Relaxed structures: Fm-3m Ca(111) on R-3m Bi2Te2Se(0001)

9 cells of Ca(111) on 7 of Bi2Te2Se(0001), with [1-10] along [41-50]; the film is strained by −3.3% and −3.3% in the plane and +0.5% along its normal. The learned potential PET-MAD placed the film on the substrate, for up to three pairs of terminations. DFT then relaxed up to 6 Å on each side of the interface, with the rest of the substrate held and the rest of the film rigid, and the same atoms of each slab alone.

The interface (Bi42Ca36Se21Te42), relaxed in r2SCAN+rVV10:
141
Lattice="-2.1532 11.1881 0 -8.6126 -7.4588 0 0 0 53.76" pbc="T T F"
Te -6.451 -3.725 6.926
Te -8.604 0.005 6.926
Te -4.298 0.005 6.926
Te -10.757 3.734 6.926
Te -6.451 3.734 6.926
Te -2.145 3.734 6.926
Te -4.298 7.463 6.926
Bi -8.606 -2.481 8.681
Bi -4.3 -2.481 8.681
Bi -6.453 1.248 8.681
Bi -2.147 1.248 8.681
Bi -8.606 4.977 8.681
Bi -4.3 4.977 8.681
Bi -2.147 8.707 8.681
Se -8.608 -4.969 10.532
Se -6.455 -1.24 10.532
Se -2.148 -1.24 10.532
Se -8.608 2.49 10.532
Se -4.302 2.49 10.532
Se -6.455 6.219 10.532
Se -2.148 6.219 10.532
Bi -6.46 -3.729 12.369
Bi -8.613 0 12.369
Bi -4.306 0 12.369
Bi 0 0 12.369
Bi -6.46 3.729 12.369
Bi -2.153 3.729 12.369
Bi -4.306 7.459 12.369
Te -8.613 -2.486 14.128
Te -4.306 -2.486 14.128
Te -6.46 1.243 14.128
Te -2.153 1.243 14.128
Te -8.613 4.973 14.128
Te -4.306 4.973 14.128
Te -2.153 8.702 14.128
Te -8.613 -4.973 17.232
Te -6.46 -1.243 17.232
Te -2.153 -1.243 17.232
Te -8.613 2.486 17.232
Te -4.306 2.486 17.232
Te -6.46 6.216 17.232
Te -2.153 6.216 17.232
Bi -6.46 -3.729 18.991
Bi -8.613 0 18.991
Bi -4.306 0 18.991
Bi 0 0 18.991
Bi -6.46 3.729 18.991
Bi -2.153 3.729 18.991
Bi -4.306 7.459 18.991
Se -8.613 -2.486 20.837
Se -4.306 -2.486 20.837
Se -6.46 1.243 20.837
Se -2.153 1.243 20.837
Se -8.613 4.973 20.837
Se -4.306 4.973 20.837
Se -2.153 8.702 20.837
Bi -8.613 -4.973 22.684
Bi -6.46 -1.243 22.684
Bi -2.153 -1.243 22.684
Bi -8.613 2.486 22.684
Bi -4.306 2.486 22.684
Bi -6.46 6.216 22.684
Bi -2.153 6.216 22.684
Te -6.46 -3.729 24.442
Te -8.613 0 24.442
Te -4.306 0 24.442
Te 0 0 24.442
Te -6.46 3.729 24.442
Te -2.153 3.729 24.442
Te -4.306 7.459 24.442
Te -8.613 -2.486 27.547
Te -4.306 -2.486 27.547
Te -6.46 1.243 27.547
Te -2.153 1.243 27.547
Te -8.613 4.973 27.547
Te -4.306 4.973 27.547
Te -2.153 8.702 27.547
Bi -8.613 -4.973 29.306
Bi -6.46 -1.243 29.306
Bi -2.153 -1.243 29.306
Bi -8.613 2.486 29.306
Bi -4.306 2.486 29.306
Bi -6.46 6.216 29.306
Bi -2.153 6.216 29.306
Se -8.635 -0.146 31.054
Se -2.114 3.669 31.107
Se -6.587 3.781 31.055
Se -4.273 7.376 31.119
Se -6.514 -3.784 31.304
Se -4.285 0.062 31.278
Se -10.573 3.699 31.365
Bi -6.428 1.347 32.847
Bi -8.537 5.002 32.799
Bi -8.655 -2.35 32.877
Bi -2.329 1.48 33.043
Bi -2.479 8.633 33.053
Bi -3.375 -2.326 33.221
Bi -4.463 3.538 33.592
Te -6.438 -1.273 34.544
Te -8.482 -4.825 34.86
Te -8.984 2.466 35.142
Te -2.215 6.133 35.066
Te -6.126 6.602 35.218
Te -2.951 -0.221 35.626
Te -5.177 2.708 36.322
Ca -0.194 0.345 36.896
Ca -6.217 -4.11 37.084
Ca -9.463 -3.034 37.245
Ca -6.222 -0.177 37.329
Ca -10.024 0.53 37.401
Ca -4.337 5.349 37.409
Ca -3.04 -2.462 37.542
Ca -7.615 3.402 37.792
Ca -3.184 1.569 38.121
Ca -8.034 -5.139 40.361
Ca -8.586 -1.281 40.544
Ca -5.144 -2.477 40.612
Ca -3.588 7.36 40.693
Ca -5.811 1.317 40.793
Ca -9.414 2.415 40.761
Ca -2.863 3.772 40.845
Ca -6.513 5.088 40.779
Ca -2.185 -0.211 40.864
Ca -7.236 -2.962 43.922
Ca -4.365 -0.476 43.922
Ca -7.953 0.767 43.922
Ca -1.494 2.01 43.922
Ca -5.082 3.253 43.922
Ca -8.671 4.496 43.922
Ca -2.212 5.74 43.922
Ca -5.8 6.983 43.922
Ca -2.929 9.469 43.922
Ca -8.671 -7.101 47.096
Ca -5.801 -4.615 47.096
Ca -9.389 -3.372 47.096
Ca -2.93 -2.129 47.096
Ca -6.518 -0.886 47.096
Ca -10.107 0.357 47.096
Ca -3.648 1.601 47.096
Ca -7.236 2.844 47.096
Ca -4.365 5.33 47.096

The strained slab of Fm-3m Ca(111) alone (Ca36), relaxed in r2SCAN+rVV10:
36
Lattice="-2.1532 11.1881 0 -8.6126 -7.4588 0 0 0 23.04" pbc="T T F"
Ca -5.731 -4.935 6.742
Ca -3.577 1.283 6.749
Ca -8.602 -7.423 6.761
Ca -9.317 -3.689 6.756
Ca -2.858 -2.448 6.753
Ca -6.443 -1.204 6.76
Ca -10.033 0.037 6.753
Ca -7.17 2.524 6.757
Ca -4.296 5.009 6.759
Ca -7.87 -5.337 9.909
Ca -4.999 -2.855 9.906
Ca -8.585 -1.607 9.913
Ca -2.137 -0.364 9.908
Ca -5.718 0.885 9.907
Ca -9.311 2.123 9.913
Ca -2.845 3.366 9.908
Ca -6.437 4.609 9.909
Ca -3.563 7.096 9.911
Ca -7.148 -3.269 13.124
Ca -4.277 -0.783 13.124
Ca -7.865 0.461 13.124
Ca -1.406 1.704 13.124
Ca -4.995 2.947 13.124
Ca -8.583 4.19 13.124
Ca -2.124 5.433 13.124
Ca -5.712 6.676 13.124
Ca -2.842 9.162 13.124
Ca -8.584 -7.408 16.297
Ca -5.713 -4.922 16.297
Ca -9.302 -3.679 16.297
Ca -2.842 -2.436 16.297
Ca -6.431 -1.192 16.297
Ca -10.019 0.051 16.297
Ca -3.56 1.294 16.297
Ca -7.148 2.537 16.297
Ca -4.277 5.023 16.297
